Relaxed crystal structures

LiSc4O5 (I4/m), relaxed in r2SCAN:
{"group": "I4/m", "cell": {"a": 6.928, "c": 4.372}, "sites": [["Li", "2a", 0, 0, 0], ["Sc", "8h", 0.203, 0.3969, 0], ["O", "2b", 0, 0, 0.5], ["O", "8h", 0.0961, 0.7027, 0]]}
